Relaxed structures from a DFT study of the gas-phase insertion GeCl4 + SiF2 → GeCl3SiClF2

They can include metastable forms and fragments. Learned potentials proposed many of the starting structures.

A free molecule (4 Cl, 2 F, 1 Ge and 1 Si atoms, singlet), relaxed in ωB97X-D3(BJ):
8
pbc="F F F"
F 2.103 -0.643 0.775
Si 0.778 -0.971 -0.02
F 0.108 -2.242 0.638
Cl 1.21 -1.346 -1.947
Ge -0.7 0.863 0.119
Cl -2.479 0.448 -0.962
Cl -1.226 1.305 2.128
Cl 0.206 2.587 -0.73
